Relaxed structures from a DFT study of the 180° domain wall on (11-20) in wurtzite CdS

They can include metastable forms and reference structures, such as a clean host or a free molecule. Learned potentials proposed many of the starting structures, and made any amorphous part.

The unit cell (CdS), relaxed in r2SCAN+rVV10:
{"group": "P6_3mc", "cell": {"a": 4.144, "c": 6.736}, "sites": [["Cd", "2b", "1/3", "2/3", 0.0616], ["S", "2b", "1/3", "2/3", 0.4384]]}

The unit cell (CdS), relaxed in LDA:
{"group": "P6_3mc", "cell": {"a": 4.074, "c": 6.64}, "sites": [["Cd", "2b", "1/3", "2/3", 0.062], ["S", "2b", "1/3", "2/3", 0.438]]}

The unit cell (CdS), relaxed in HSE06:
{"group": "P6_3mc", "cell": {"a": 4.171, "c": 6.775}, "sites": [["Cd", "2b", "1/3", "2/3", 0.0615], ["S", "2b", "1/3", "2/3", 0.4385]]}

The unit cell (CdS), relaxed in r2SCAN:
{"group": "P6_3mc", "cell": {"a": 4.163, "c": 6.768}, "sites": [["Cd", "2b", "1/3", "2/3", 0.0616], ["S", "2b", "1/3", "2/3", 0.4384]]}

The unit cell (CdS), relaxed in PBEsol:
{"group": "P6_3mc", "cell": {"a": 4.124, "c": 6.711}, "sites": [["Cd", "2b", "1/3", "2/3", 0.0618], ["S", "2b", "1/3", "2/3", 0.4382]]}
